Relaxed structures: Fm-3m SrF2(110) on F-43m TiNiSn(110)

1 cell of SrF2(110) on 1 of TiNiSn(110), with [1-10] along [1-10]; the film is strained by +2.1% and +2.1% in the plane and −1.8% along its normal. The learned potential PET-MAD placed the film on the substrate, for up to three pairs of terminations. DFT then relaxed up to 6 Å on each side of the interface, with the rest of the substrate held and the rest of the film rigid, and the same atoms of each slab alone.

The interface (18 F, 11 Ni, 11 Sn, 9 Sr and 11 Ti atoms), relaxed in r2SCAN+rVV10:
60
Lattice="4.1671 0 0 0 5.8931 0 0 0 53.76" pbc="T T F"
Sn 0.001 2.871 7.147
Ni 2.085 4.353 7.422
Ti 0.001 5.792 7.434
Ti 2.086 2.945 9.339
Sn 2.084 0.012 9.409
Ni 0 1.463 9.37
Sn 0 2.948 11.446
Ti 0.001 0.003 11.467
Ni 2.084 4.418 11.465
Sn 2.084 0 13.53
Ni 0 1.473 13.53
Ti 2.084 2.947 13.53
Ti 0 0 15.614
Sn 0 2.947 15.614
Ni 2.084 4.42 15.614
Sn 2.084 0 17.698
Ni 0 1.473 17.698
Ti 2.084 2.947 17.698
Ti 0 0 19.781
Sn 0 2.947 19.781
Ni 2.084 4.42 19.781
Sn 2.084 0 21.865
Ni 0 1.473 21.865
Ti 2.084 2.947 21.865
Sn 0 2.946 23.938
Ni 2.083 4.421 23.945
Ti 0 5.889 23.955
Sn 2.083 0.027 26.025
Ni 4.166 1.45 26.008
Ti 2.083 2.947 26.003
Sn 4.166 2.961 28.049
Ni 2.083 4.438 28.007
Ti 4.166 5.795 28.194
F 4.166 0.173 30.134
Sr 2.081 1.899 30.673
F 4.164 2.73 31.331
F 2.08 0.376 32.504
Sr 4.164 4.778 32.603
F 2.08 3.479 32.703
F 4.163 0.407 34.563
Sr 2.08 1.882 34.586
F 4.164 3.313 34.627
F 2.079 0.378 36.593
F 2.08 3.368 36.593
Sr 4.163 4.82 36.593
F 4.163 0.422 38.597
Sr 2.08 1.873 38.598
F 4.163 3.325 38.597
F 2.079 0.378 40.602
F 2.08 3.368 40.602
Sr 4.163 4.82 40.602
F 4.164 0.415 42.62
Sr 2.079 1.873 42.581
F 4.163 3.329 42.62
F 2.08 0.375 44.586
F 2.08 3.371 44.585
Sr 4.161 4.82 44.685
Sr 2.08 1.873 46.452
F 4.166 0.523 46.587
F 4.165 3.223 46.581

The strained slab of Fm-3m SrF2(110) alone (18 F and 9 Sr atoms), relaxed in r2SCAN+rVV10:
27
Lattice="4.1671 0 0 0 5.8931 0 0 0 30.24" pbc="T T F"
F 4.162 0.478 7.131
F 4.162 3.178 7.136
Sr 2.077 1.828 7.265
Sr 4.159 4.776 9.032
F 2.077 0.331 9.131
F 2.077 3.326 9.132
F 4.161 0.37 11.098
Sr 2.076 1.828 11.135
F 4.16 3.284 11.098
F 2.076 0.333 13.115
F 2.077 3.323 13.115
Sr 4.16 4.774 13.115
F 4.16 0.376 15.12
Sr 2.077 1.827 15.12
F 4.16 3.279 15.12
F 2.076 0.333 17.124
F 2.077 3.323 17.124
Sr 4.16 4.774 17.124
F 4.16 0.37 19.142
Sr 2.076 1.827 19.104
F 4.16 3.283 19.142
F 2.076 0.33 21.108
F 2.077 3.325 21.108
Sr 4.158 4.775 21.207
Sr 2.077 1.827 22.974
F 4.163 0.477 23.109
F 4.162 3.177 23.104
